Relaxed structures from a DFT study of Be on C's site in SiC (P63mc)

They can include metastable forms and reference structures, such as a clean host or a free molecule. Learned potentials proposed many of the starting structures, and made any amorphous part.

A periodic cell (BeC91Si92, charge -2), relaxed in r2SCAN:
184
Lattice="1.5389 7.9964 10.0772 10.7724 7.9964 0 -9.2335 10.6619 0" pbc="T T T"
Si -1.54 2.654 0.005
Si 1.538 2.657 0.006
Si -3.08 5.332 0
Si -0.001 5.324 0.002
Si 3.079 5.333 0
Si 6.158 5.335 0.002
Si -4.622 8.003 0.001
Si 7.702 8 0.004
Si -6.165 10.671 0.006
Si -4.62 13.329 0.001
Si 4.62 13.328 0
Si 0.009 15.995 0.005
Si 3.07 15.999 0.005
C 1.57 2.724 1.889
C -0.003 5.342 1.888
C 3.084 5.355 1.886
C -4.615 7.999 1.887
C -1.539 8.001 1.883
C 1.531 8.003 1.881
C 4.596 8.004 1.883
C 7.629 7.994 1.887
C -6.092 10.664 1.889
C -3.057 10.655 1.883
C 0.007 10.662 1.882
C 3.079 10.665 1.882
C 6.158 10.658 1.886
C 9.2 10.719 1.887
C -4.617 13.328 1.888
C -1.553 13.305 1.884
C 1.539 13.324 1.883
C 4.631 13.309 1.887
C 7.684 13.35 1.886
C -0.034 15.934 1.888
C 3.111 15.936 1.889
C -3.085 15.989 1.888
Be 1.537 18.658 1.901
Si -1.555 4.46 2.516
Si 1.55 4.462 2.516
Si -3.083 7.118 2.514
Si -0.003 7.113 2.514
Si 3.072 7.121 2.513
Si 6.133 7.111 2.513
Si -4.598 9.779 2.517
Si -1.529 9.776 2.514
Si 1.543 9.778 2.511
Si 4.618 9.776 2.513
Si 7.705 9.765 2.516
Si 10.772 9.84 2.537
Si -6.167 12.434 2.517
Si -3.084 12.428 2.515
Si -0.001 12.441 2.511
Si 3.08 12.443 2.511
Si 6.162 12.43 2.516
Si -4.621 15.105 2.513
Si -1.548 15.082 2.515
Si 1.538 15.114 2.514
Si 4.625 15.085 2.517
Si -0.058 17.734 2.537
Si 3.134 17.737 2.537
C 1.541 4.456 4.412
C -0.004 7.11 4.406
C 3.075 7.114 4.406
C -4.607 9.773 4.415
C -1.535 9.774 4.408
C 1.54 9.777 4.403
C 4.616 9.776 4.408
C 7.698 9.77 4.418
C -6.16 12.439 4.419
C -3.081 12.435 4.412
C -0.002 12.443 4.405
C 3.078 12.445 4.406
C 6.158 12.438 4.413
C 9.224 12.448 4.412
C -4.616 15.105 4.408
C -1.547 15.094 4.413
C 1.538 15.108 4.417
C 4.622 15.096 4.415
C 7.689 15.107 4.409
C -3.087 17.767 4.41
C -0.039 17.745 4.459
C 3.116 17.747 4.46
C 1.539 20.48 4.46
Si -0.006 5.33 5.03
Si -1.543 7.995 5.029
Si 1.536 7.999 5.029
Si 4.617 7.996 5.03
Si -3.075 10.661 5.035
Si 0.002 10.667 5.029
Si 3.077 10.669 5.027
Si 6.16 10.659 5.033
Si 9.236 10.671 5.048
Si -4.622 13.327 5.033
Si -1.543 13.325 5.036
Si 1.538 13.334 5.033
Si 4.619 13.326 5.037
Si 7.693 13.332 5.039
Si -6.152 15.996 5.03
Si -3.078 15.993 5.036
Si -0.011 15.99 5.048
Si 3.085 15.991 5.048
Si 6.153 15.995 5.036
Si -1.545 18.65 5.047
Si 1.538 18.658 4.985
Si 4.621 18.653 5.047
Si 3.074 21.336 5.047
C 1.538 7.997 6.908
C -3.074 10.664 6.924
C 0.001 10.669 6.908
C 3.076 10.67 6.908
C 6.152 10.665 6.924
C -4.613 13.33 6.924
C -1.538 13.326 6.925
C 1.538 13.326 6.925
C 4.615 13.327 6.927
C 7.689 13.329 6.929
C 10.765 13.325 6.913
C -6.146 15.992 6.911
C -3.078 15.995 6.928
C -0.001 15.983 6.938
C 3.077 15.984 6.938
C 6.154 15.995 6.926
C 9.226 15.989 6.909
C -4.614 18.658 6.911
C -1.548 18.664 6.937
C 1.54 18.659 6.912
C 4.627 18.665 6.937
C -0.009 21.329 6.938
C 3.087 21.33 6.936
Si -0.01 8.89 7.537
Si 3.085 8.892 7.538
Si -7.694 16.87 7.537
Si 1.538 16.886 7.549
Si 0.003 19.545 7.549
Si 3.076 19.547 7.55
Si 1.538 11.548 7.555
Si -1.536 11.55 7.558
Si 4.613 11.55 7.557
Si 7.69 11.551 7.563
Si -3.076 14.218 7.556
Si 0.001 14.213 7.562
Si 3.075 14.213 7.562
Si 6.152 14.219 7.558
Si 9.234 14.217 7.556
Si -4.619 16.887 7.557
Si -1.538 16.884 7.556
Si 4.614 16.884 7.555
Si 7.696 16.883 7.555
Si -3.082 19.55 7.561
Si 6.161 19.551 7.561
Si 1.539 22.212 7.557
Si 4.621 22.216 7.562
C 3.104 8.904 9.398
C -1.541 11.556 9.449
C 4.617 11.557 9.45
C -3.077 14.221 9.45
C 1.538 16.883 9.448
C 4.614 16.884 9.448
C 7.69 16.883 9.447
C 10.742 16.897 9.396
C 0.002 19.545 9.446
C 3.079 19.546 9.447
C 1.536 22.207 9.449
C 3.078 24.844 9.397
C 1.537 11.547 9.45
C 0 14.215 9.455
C 3.076 14.215 9.455
C 6.155 14.221 9.451
C 9.235 14.216 9.451
C -4.619 16.886 9.451
C -1.54 16.882 9.45
C 6.16 19.549 9.452
C -3.075 19.551 9.452
C -1.541 22.215 9.455
C 4.623 22.21 9.453
Si 1.538 7.996 10.025
Si -0.001 15.994 10.072
Si 3.076 15.995 10.072
Si 6.154 15.998 10.075
Si -1.538 18.66 10.073
Si 1.541 18.661 10.071
Si 4.619 18.662 10.071
Si 7.699 18.657 10.076
Si -0.001 21.321 10.074
Si 3.079 21.326 10.073

A periodic cell (BeC91Si92, atomic moments summing to 1.2 μB), relaxed in r2SCAN:
184
Lattice="1.5389 7.9964 10.0772 10.7724 7.9964 0 -9.2335 10.6619 0" pbc="T T T"
Si -4.624 7.999 -0.001
Si -3.08 10.662 -0.001
Si -4.618 13.329 -0.001
Si -0.001 15.998 0.004
Si 3.073 16 0
C 1.572 2.717 1.874
C 0 5.338 1.887
C 3.089 5.35 1.884
C -4.624 7.995 1.889
C -1.543 7.997 1.887
C 1.536 7.999 1.884
C 4.61 8 1.885
C 7.677 7.988 1.891
C -6.145 10.661 1.892
C -3.075 10.655 1.887
C 0.001 10.66 1.885
C 3.079 10.659 1.885
C 6.162 10.655 1.887
C 9.206 10.705 1.875
C -4.619 13.325 1.888
C -1.553 13.303 1.885
C 1.537 13.317 1.886
C 4.622 13.309 1.886
C 7.683 13.341 1.885
C -0.028 15.929 1.894
C 3.091 15.943 1.892
C -3.08 15.987 1.888
Be 1.51 18.635 1.863
Si -1.553 4.47 2.514
Si 1.555 4.474 2.514
Si -3.084 7.113 2.515
Si -0.002 7.114 2.514
Si 3.076 7.118 2.515
Si 6.14 7.104 2.516
Si -4.607 9.769 2.52
Si -1.536 9.772 2.515
Si 1.539 9.774 2.512
Si 4.62 9.773 2.514
Si 7.699 9.763 2.521
Si 10.782 9.926 2.516
Si -6.16 12.44 2.522
Si -3.086 12.426 2.517
Si -0.005 12.434 2.514
Si 3.076 12.434 2.513
Si 6.159 12.43 2.517
Si -4.619 15.104 2.517
Si -1.558 15.067 2.52
Si 1.531 15.087 2.526
Si 4.627 15.075 2.521
Si -0.091 17.659 2.611
Si 3.168 17.675 2.601
C 1.538 4.446 4.408
C -0.003 7.11 4.407
C 3.075 7.111 4.408
C -4.616 9.771 4.414
C -1.541 9.773 4.409
C 1.538 9.776 4.405
C 4.617 9.773 4.407
C 7.696 9.763 4.417
C -6.162 12.434 4.417
C -3.084 12.433 4.413
C -0.004 12.441 4.407
C 3.076 12.442 4.406
C 6.156 12.433 4.412
C 9.228 12.441 4.408
C -4.622 15.101 4.411
C -1.549 15.093 4.416
C 1.533 15.104 4.423
C 4.617 15.095 4.415
C 7.689 15.103 4.408
C -3.084 17.765 4.409
C 1.538 20.448 4.416
C -0.035 17.739 4.477
C 3.101 17.746 4.468
Si -0.004 5.332 5.031
Si -1.546 7.995 5.028
Si 1.536 8 5.028
Si 4.616 7.995 5.028
Si -3.079 10.659 5.038
Si -0.001 10.667 5.025
Si 3.078 10.668 5.024
Si 6.157 10.657 5.037
Si 9.226 10.664 5.04
Si -4.621 13.324 5.038
Si -1.546 13.321 5.038
Si 1.536 13.325 5.037
Si 4.617 13.321 5.037
Si 7.69 13.328 5.037
Si -6.156 15.995 5.033
Si -3.084 15.989 5.037
Si 6.153 15.99 5.039
Si 1.532 18.649 5.023
Si 3.079 21.328 5.043
Si -0.014 15.972 5.067
Si 3.079 15.973 5.061
Si -1.555 18.651 5.059
Si 4.626 18.657 5.058
C 1.537 8.004 6.916
C -3.08 10.661 6.926
C -0.003 10.674 6.907
C 3.08 10.675 6.905
C 6.156 10.661 6.925
C -4.62 13.327 6.926
C -1.543 13.327 6.926
C 1.537 13.328 6.926
C 4.617 13.33 6.924
C 7.693 13.329 6.926
C 10.768 13.327 6.916
C -6.155 15.993 6.918
C -3.082 15.993 6.925
C -0.005 15.982 6.945
C 3.076 15.986 6.94
C 6.152 15.995 6.926
C 9.224 15.99 6.91
C -4.611 18.657 6.91
C -1.546 18.659 6.94
C 1.537 18.659 6.92
C 4.619 18.661 6.938
C -0.002 21.325 6.927
C 3.077 21.326 6.928
Si -0.02 8.899 7.52
Si 3.095 8.901 7.517
Si 1.538 11.551 7.546
Si -7.697 16.878 7.538
Si -1.543 11.553 7.553
Si 4.62 11.556 7.551
Si 7.693 11.552 7.558
Si -3.082 14.218 7.556
Si -0.003 14.21 7.564
Si 3.076 14.212 7.562
Si 6.156 14.218 7.557
Si 9.234 14.218 7.554
Si -4.621 16.884 7.553
Si -1.544 16.879 7.564
Si 1.535 16.881 7.559
Si 4.615 16.881 7.562
Si 7.692 16.881 7.557
Si -3.081 19.548 7.562
Si -0.001 19.547 7.558
Si 3.074 19.547 7.558
Si 6.156 19.547 7.563
Si 1.537 22.214 7.558
Si 4.615 22.214 7.559
C 3.114 8.92 9.387
C -1.545 11.56 9.446
C 1.539 11.554 9.444
C 4.624 11.562 9.444
C 6.158 14.221 9.45
C 10.735 16.913 9.391
C 3.076 24.879 9.431
C -3.083 14.22 9.45
C -0.002 14.214 9.455
C 3.077 14.215 9.454
C 9.235 14.219 9.451
C -4.622 16.887 9.45
C -1.544 16.881 9.455
C 1.536 16.883 9.452
C 4.615 16.882 9.453
C 7.694 16.881 9.452
C -3.081 19.548 9.456
C -0.001 19.546 9.451
C 3.075 19.548 9.452
C 6.156 19.547 9.454
C -1.54 22.213 9.452
C 1.537 22.215 9.452
C 4.615 22.216 9.453
Si 1.544 8.068 9.917
Si -0.008 10.673 10.061
Si 3.087 10.677 10.06
Si -1.545 13.333 10.075
Si 1.538 13.329 10.076
Si 4.621 13.334 10.074
Si 7.695 13.329 10.075
Si -0.003 15.993 10.076
Si 3.076 15.994 10.074
Si 6.155 15.996 10.076
Si 9.239 15.993 10.075
Si -4.625 18.662 10.074
Si 1.537 18.659 10.075
Si 4.615 18.659 10.074
Si 7.697 18.658 10.076
Si -0.003 21.322 10.075
Si 3.075 21.326 10.075
Si 6.154 21.323 10.076

A periodic cell (BeC91Si92, charge +2), relaxed in r2SCAN:
184
Lattice="1.5389 7.9964 10.0772 10.7724 7.9964 0 -9.2335 10.6619 0" pbc="T T T"
Si 3.077 5.338 0
Si 1.527 7.995 0.004
Si 4.595 7.994 0.002
Si -0.003 10.655 0
Si 3.071 10.657 0.006
Si 6.146 10.661 0.001
Si 1.535 13.318 0.002
Si 4.612 13.326 0.006
Si 3.061 15.994 -0.001
Si 1.269 18.504 0.119
Be -7.674 11.558 1.357
C 1.593 2.661 1.88
C 0.005 5.315 1.889
C 3.083 5.331 1.891
C -4.624 8.002 1.89
C -1.542 7.989 1.889
C 1.53 7.992 1.894
C 4.596 7.996 1.891
C 7.624 8.004 1.859
C 9.262 10.609 1.889
C -6.128 10.706 1.882
C -3.071 10.66 1.887
C 0.002 10.66 1.889
C 3.077 10.659 1.895
C 6.153 10.664 1.89
C -4.577 13.345 1.887
C -1.536 13.315 1.885
C 1.545 13.33 1.891
C 4.607 13.338 1.894
C 7.697 13.312 1.887
C -0.028 15.933 1.859
C -3.082 15.996 1.884
C 3.048 16.043 1.892
Si -0.045 17.747 2.306
Si -1.534 4.435 2.525
Si 1.553 4.472 2.532
Si -3.074 7.099 2.522
Si -0.003 7.106 2.525
Si 3.068 7.115 2.528
Si 6.127 7.105 2.522
Si -4.578 9.766 2.533
Si -1.529 9.767 2.522
Si 1.538 9.771 2.526
Si 4.612 9.771 2.526
Si 7.682 9.761 2.518
Si -3.052 12.434 2.527
Si 0.005 12.437 2.521
Si 3.075 12.432 2.53
Si 6.15 12.44 2.525
Si -4.603 15.122 2.526
Si -1.557 15.088 2.519
Si 1.521 15.103 2.521
Si 4.614 15.11 2.53
Si 10.813 9.872 2.632
Si -6.035 12.503 2.599
Si 3.188 17.754 2.635
C 0.042 17.796 4.3
C 1.547 4.441 4.414
C 0 7.106 4.42
C 3.077 7.108 4.425
C -4.611 9.778 4.416
C -1.537 9.772 4.415
C 1.537 9.768 4.424
C 4.613 9.77 4.425
C 7.696 9.776 4.405
C -6.136 12.449 4.447
C -3.07 12.443 4.419
C 0.001 12.439 4.414
C 3.075 12.427 4.428
C 6.153 12.434 4.416
C 9.234 12.435 4.411
C -4.612 15.107 4.418
C -1.538 15.11 4.409
C 1.544 15.104 4.41
C 4.615 15.102 4.416
C 7.692 15.102 4.413
C -3.082 17.772 4.417
C 3.103 17.775 4.463
C 1.557 20.451 4.459
Si -0.003 5.33 5.039
Si -1.543 7.995 5.037
Si 1.538 7.995 5.049
Si -3.067 10.667 5.045
Si -0.001 10.662 5.039
Si 6.153 10.659 5.036
Si -1.53 13.333 5.041
Si 1.538 13.324 5.039
Si 4.614 13.319 5.04
Si 7.689 13.325 5.036
Si -6.148 15.997 5.046
Si -3.073 15.997 5.04
Si 0.008 16.009 4.996
Si 6.155 15.988 5.04
Si -1.524 18.657 4.995
Si 1.538 18.657 5.034
Si 4.611 7.999 5.054
Si 3.074 10.648 5.055
Si 9.217 10.67 5.051
Si -4.59 13.342 5.065
Si 3.08 15.973 5.057
Si 4.646 18.665 5.073
Si 3.1 21.342 5.071
C -3.08 10.664 6.929
C -0.006 10.66 6.928
C 6.155 10.657 6.925
C -4.614 13.329 6.943
C -1.54 13.329 6.929
C 1.536 13.327 6.927
C 4.613 13.321 6.928
C 7.69 13.322 6.922
C 10.764 13.319 6.922
C -6.159 15.99 6.932
C -3.079 15.992 6.928
C -0.001 16.004 6.898
C 3.074 15.988 6.934
C 6.147 15.988 6.923
C 9.22 15.988 6.923
C -1.532 18.649 6.898
C 1.534 18.654 6.916
C 4.62 18.659 6.943
C -0.006 21.318 6.926
C 3.084 21.322 6.94
C 1.525 7.989 6.95
C 3.069 10.642 6.967
C -4.635 18.659 6.964
Si -0.003 14.223 7.546
Si -1.538 16.879 7.547
Si -3.069 19.543 7.539
Si -0.021 8.882 7.551
Si 3.042 8.862 7.598
Si 4.62 11.546 7.551
Si 7.692 11.549 7.557
Si -1.541 11.551 7.561
Si 1.525 11.554 7.553
Si -3.074 14.216 7.565
Si 3.075 14.21 7.562
Si 6.153 14.211 7.556
Si 9.224 14.212 7.552
Si -7.707 16.867 7.552
Si -4.618 16.869 7.555
Si 1.533 16.879 7.556
Si 4.614 16.876 7.566
Si 7.68 16.882 7.551
Si -0.004 19.539 7.551
Si 3.073 19.542 7.563
Si 6.159 19.548 7.572
Si 1.533 22.203 7.554
Si 4.62 22.214 7.573
C 4.625 11.548 9.448
C -0.004 14.218 9.446
C 9.22 14.21 9.447
C -1.543 16.876 9.447
C 7.654 16.887 9.438
C 10.71 16.885 9.438
C -3.07 19.547 9.442
C -0.006 19.534 9.446
C 1.526 22.177 9.439
C 3.049 24.824 9.439
C -1.54 11.546 9.461
C 1.521 11.555 9.453
C -3.079 14.21 9.459
C 3.074 14.21 9.457
C 6.148 14.213 9.451
C -4.621 16.861 9.454
C 1.531 16.877 9.45
C 4.602 16.877 9.457
C 3.074 19.54 9.454
C 6.149 19.548 9.463
C -1.543 22.205 9.451
C 4.613 22.215 9.467
C 3.014 8.846 9.607
Si 3.07 10.731 10.025
Si -4.557 18.614 10.025
Si -0.009 10.649 10.072
Si -1.538 13.324 10.075
Si 1.53 13.338 10.075
Si 7.685 13.322 10.073
Si -3.071 15.979 10.076
Si -0.003 15.99 10.075
Si 9.167 15.995 10.056
Si -1.529 18.646 10.073
Si -3.07 21.323 10.073
Si -0.008 21.305 10.074
Si 1.507 23.934 10.056

A periodic cell (BeC91Si92, charge +4), relaxed in r2SCAN:
184
Lattice="1.5389 7.9964 10.0772 10.7724 7.9964 0 -9.2335 10.6619 0" pbc="T T T"
Si -3.079 5.331 -0.001
Si -1.535 7.999 0.001
Si 1.54 8.001 0.001
Si 0.005 10.659 0.004
Si 3.077 10.66 0.004
Si 6.149 10.662 0.002
Si 1.539 13.32 0.003
Si 4.619 13.321 0.001
Be -7.709 11.541 1.268
C 1.55 2.609 1.86
C 0 5.319 1.886
C 3.08 5.318 1.885
C -4.626 8.002 1.885
C -1.54 7.993 1.89
C 1.538 7.993 1.891
C 4.614 7.995 1.889
C 7.698 8.009 1.879
C -6.2 10.697 1.861
C -3.085 10.668 1.885
C -0.003 10.659 1.892
C 3.074 10.66 1.893
C 6.15 10.659 1.892
C 9.217 10.655 1.878
C -4.595 13.336 1.886
C -1.529 13.325 1.886
C 1.539 13.325 1.891
C 4.612 13.325 1.889
C 7.687 13.327 1.888
C -3.073 15.994 1.889
C 0.015 15.992 1.878
C 3.064 15.983 1.877
Si -1.55 4.471 2.532
Si 1.539 4.478 2.53
Si -3.073 7.109 2.526
Si 0.001 7.114 2.525
Si 3.07 7.11 2.526
Si 6.122 7.097 2.533
Si -4.583 9.757 2.534
Si -1.534 9.767 2.525
Si 1.537 9.771 2.523
Si 4.607 9.775 2.526
Si 7.67 9.783 2.537
Si -3.059 12.438 2.531
Si 0.005 12.43 2.526
Si 3.076 12.431 2.527
Si 6.151 12.437 2.527
Si -4.609 15.114 2.529
Si -1.561 15.082 2.534
Si 1.536 15.078 2.538
Si 4.636 15.081 2.533
Si 10.724 9.937 2.611
Si -6.066 12.489 2.593
Si -0.211 17.648 2.606
Si 3.196 17.645 2.614
C 1.538 4.431 4.408
C 0 7.104 4.42
C 3.076 7.103 4.42
C -4.625 9.778 4.409
C -1.542 9.772 4.416
C 1.537 9.771 4.421
C 4.613 9.772 4.421
C 7.69 9.775 4.42
C -6.147 12.443 4.437
C -3.075 12.44 4.418
C 0 12.438 4.417
C 3.077 12.436 4.422
C 6.153 12.44 4.417
C 9.229 12.437 4.417
C -4.612 15.104 4.418
C -1.537 15.103 4.417
C 1.539 15.1 4.419
C 4.614 15.105 4.416
C 7.69 15.105 4.416
C -3.08 17.769 4.421
C -0.004 17.767 4.418
C 3.075 17.77 4.43
C 1.537 20.432 4.428
Si -0.006 5.331 5.037
Si -1.544 7.996 5.035
Si 1.537 7.997 5.03
Si 4.61 7.999 5.037
Si -3.073 10.664 5.044
Si -0.004 10.662 5.033
Si 3.074 10.661 5.036
Si 6.145 10.669 5.041
Si -1.534 13.321 5.047
Si 1.538 13.316 5.044
Si 4.615 13.323 5.043
Si 7.686 13.331 5.044
Si -6.149 15.99 5.035
Si -3.074 15.99 5.048
Si 6.155 15.989 5.046
Si 9.207 10.674 5.061
Si -4.594 13.336 5.062
Si 0.003 15.963 5.06
Si 3.075 15.963 5.064
Si -1.561 18.674 5.056
Si 1.534 18.654 5.056
Si 4.634 18.664 5.065
Si 3.093 21.332 5.063
C 1.539 7.995 6.947
C -3.081 10.662 6.928
C -0.005 10.666 6.927
C 3.077 10.664 6.946
C 6.158 10.665 6.928
C -4.614 13.327 6.937
C -1.538 13.328 6.931
C 1.538 13.331 6.928
C 4.617 13.332 6.929
C 7.694 13.328 6.929
C 10.77 13.321 6.926
C -6.155 15.984 6.925
C -3.074 15.99 6.929
C 0.001 15.995 6.932
C 3.078 15.995 6.934
C 6.155 15.996 6.928
C 9.229 15.991 6.928
C -4.615 18.656 6.944
C -1.536 18.657 6.931
C 1.538 18.656 6.923
C 4.616 18.657 6.933
C 0.001 21.322 6.933
C 3.077 21.32 6.932
Si -0.021 8.895 7.519
Si 3.085 8.89 7.51
Si 1.527 11.562 7.542
Si 4.628 11.563 7.544
Si -7.695 16.858 7.52
Si -4.612 16.865 7.542
Si -3.067 19.556 7.546
Si -1.547 11.554 7.558
Si 7.695 11.556 7.56
Si -3.074 14.213 7.563
Si -0.002 14.214 7.561
Si 3.078 14.216 7.561
Si 6.156 14.22 7.557
Si 9.228 14.214 7.551
Si -1.538 16.879 7.561
Si 1.539 16.878 7.567
Si 4.619 16.879 7.566
Si 7.689 16.885 7.557
Si 0.002 19.546 7.563
Si 3.079 19.542 7.566
Si 6.158 19.546 7.566
Si 1.539 22.207 7.561
Si 4.62 22.203 7.562
C 1.524 11.565 9.444
C 4.634 11.563 9.445
C -4.611 16.86 9.443
C -3.058 19.555 9.446
C 3.087 8.89 9.516
C -1.542 11.549 9.455
C -3.078 14.21 9.456
C -0.004 14.22 9.455
C 3.078 14.218 9.455
C 6.16 14.22 9.453
C 9.234 14.214 9.45
C -1.538 16.882 9.454
C 1.54 16.882 9.456
C 4.617 16.882 9.456
C 7.693 16.882 9.454
C 10.751 16.893 9.455
C 0.007 19.547 9.453
C 3.078 19.545 9.455
C 6.154 19.545 9.457
C -1.535 22.213 9.455
C 1.541 22.21 9.454
C 4.616 22.21 9.456
C 3.078 24.853 9.454
Si 1.491 7.969 9.804
Si 3.079 10.766 9.999
Si -4.526 18.606 10
Si -0.01 10.681 10.064
Si 4.622 13.349 10.071
Si 7.689 13.327 10.073
Si 1.533 13.352 10.071
Si -3.06 15.976 10.073
Si 6.151 15.996 10.075
Si 9.208 15.981 10.062
Si -1.517 18.654 10.073
Si -3.065 21.331 10.073
Si 0.003 21.32 10.075
Si 1.517 23.974 10.063
Si 4.629 23.97 10.065

A periodic cell (BeC91Si92, charge -1, atomic moments summing to 0.6 μB), relaxed in r2SCAN:
184
Lattice="1.5389 7.9964 10.0772 10.7724 7.9964 0 -9.2335 10.6619 0" pbc="T T T"
Si -4.624 8.002 0
Si -6.172 10.667 0.004
Si 4.617 13.331 0
Si 3.066 16.009 0.006
C 1.593 2.736 1.879
C 0 5.338 1.885
C 3.089 5.356 1.884
C -4.619 7.996 1.888
C -1.541 7.997 1.882
C 1.533 8 1.882
C 4.604 8.003 1.882
C 7.649 7.986 1.882
C -6.119 10.664 1.896
C -3.068 10.652 1.883
C 0.004 10.659 1.882
C 3.082 10.662 1.882
C 6.165 10.657 1.885
C 9.226 10.688 1.881
C -4.611 13.327 1.887
C -1.553 13.297 1.882
C 1.541 13.319 1.884
C 4.625 13.316 1.887
C 7.69 13.337 1.884
C -0.041 15.905 1.882
C -3.084 15.985 1.885
C 3.089 15.968 1.896
Be 1.522 18.645 1.878
Si -1.545 4.451 2.514
Si 1.558 4.475 2.516
Si -3.082 7.111 2.514
Si -0.003 7.112 2.512
Si 3.077 7.121 2.513
Si 6.137 7.105 2.513
Si -4.602 9.773 2.52
Si -1.533 9.773 2.513
Si 1.542 9.775 2.511
Si 4.622 9.775 2.513
Si 7.711 9.758 2.516
Si 10.835 9.875 2.525
Si -6.15 12.441 2.521
Si -3.082 12.424 2.516
Si -0.001 12.436 2.511
Si 3.08 12.438 2.514
Si 6.162 12.431 2.516
Si -4.619 15.105 2.515
Si -1.559 15.065 2.516
Si 1.534 15.1 2.52
Si 4.619 15.092 2.519
Si -0.075 17.666 2.533
Si 3.15 17.742 2.615
C 1.543 4.451 4.411
C -0.004 7.108 4.404
C 3.077 7.111 4.406
C -4.609 9.771 4.417
C -1.536 9.773 4.406
C 1.54 9.775 4.403
C 4.619 9.774 4.407
C 7.701 9.766 4.414
C -6.155 12.437 4.42
C -3.08 12.434 4.413
C -0.001 12.442 4.405
C 3.078 12.441 4.407
C 6.158 12.434 4.411
C 9.229 12.441 4.408
C -4.617 15.103 4.41
C -1.547 15.092 4.414
C 1.538 15.105 4.419
C 4.62 15.095 4.415
C 7.689 15.102 4.406
C -0.029 17.742 4.448
C -3.084 17.765 4.409
C 1.549 20.462 4.437
C 3.119 17.745 4.489
Si -0.003 5.33 5.029
Si -1.545 7.993 5.023
Si 1.536 7.997 5.026
Si 4.617 7.995 5.029
Si -3.074 10.659 5.036
Si 0.001 10.667 5.024
Si 3.079 10.665 5.026
Si 6.161 10.656 5.032
Si 9.237 10.664 5.039
Si -4.618 13.327 5.037
Si -1.542 13.323 5.037
Si 1.538 13.328 5.034
Si 4.619 13.322 5.036
Si 7.694 13.327 5.034
Si -6.152 15.996 5.032
Si -3.079 15.99 5.037
Si 6.154 15.991 5.036
Si -1.545 18.649 5.044
Si 1.538 18.653 5.006
Si 3.083 21.332 5.047
Si -0.01 15.981 5.05
Si 3.085 15.978 5.061
Si 4.632 18.657 5.062
C 1.534 7.998 6.907
C -3.076 10.663 6.924
C -0.001 10.672 6.903
C 3.077 10.669 6.908
C 6.154 10.661 6.921
C -4.614 13.33 6.928
C -1.54 13.327 6.925
C 1.538 13.326 6.924
C 4.616 13.326 6.924
C 7.691 13.326 6.923
C 10.765 13.324 6.912
C -6.15 15.993 6.915
C -3.08 15.994 6.928
C -0.002 15.984 6.937
C 3.077 15.982 6.944
C 6.153 15.993 6.924
C 9.221 15.987 6.903
C -4.615 18.657 6.912
C -1.546 18.66 6.933
C 1.538 18.659 6.917
C 4.628 18.664 6.944
C -0.005 21.325 6.928
C 3.085 21.328 6.933
Si -0.02 8.894 7.516
Si 3.083 8.892 7.533
Si -7.698 16.874 7.536
Si 1.538 11.548 7.55
Si 4.616 11.55 7.552
Si 7.692 11.548 7.556
Si -1.538 11.552 7.555
Si -3.077 14.218 7.558
Si 0 14.212 7.561
Si 3.076 14.209 7.563
Si 6.154 14.216 7.554
Si 9.232 14.215 7.55
Si -4.62 16.886 7.557
Si -1.54 16.882 7.557
Si 1.536 16.883 7.554
Si 4.616 16.881 7.559
Si 7.693 16.882 7.552
Si -3.083 19.547 7.559
Si 0 19.544 7.551
Si 3.076 19.547 7.554
Si 6.162 19.552 7.565
Si 1.538 22.21 7.554
Si 4.62 22.218 7.562
C 3.091 8.904 9.404
C 1.538 11.55 9.446
C -1.542 11.559 9.448
C 4.621 11.557 9.444
C 6.156 14.219 9.447
C 9.232 14.215 9.446
C 1.537 16.882 9.449
C 7.686 16.883 9.445
C 10.719 16.911 9.376
C -0.002 19.543 9.446
C 3.078 19.546 9.449
C -1.539 22.212 9.45
C 1.535 22.205 9.445
C 3.069 24.861 9.41
C -3.08 14.222 9.451
C 0 14.215 9.453
C 3.077 14.214 9.454
C -4.623 16.886 9.453
C -1.543 16.88 9.451
C 4.613 16.882 9.45
C -3.083 19.548 9.454
C 6.158 19.551 9.455
C 4.617 22.218 9.456
Si 1.492 8.033 9.97
Si -0.004 10.66 10.069
Si 3.083 10.664 10.07
Si -1.542 13.331 10.074
Si 1.539 13.324 10.076
Si 4.62 13.331 10.074
Si 7.694 13.328 10.075
Si -0.002 15.994 10.072
Si 3.075 15.994 10.073
Si 6.153 15.996 10.073
Si 9.23 15.995 10.071
Si -1.542 18.658 10.073
Si 1.538 18.659 10.071
Si 4.618 18.66 10.073
Si 7.698 18.658 10.075
Si -3.079 21.325 10.075
Si -0.003 21.318 10.072
Si 3.077 21.325 10.073
Si 1.538 23.985 10.075
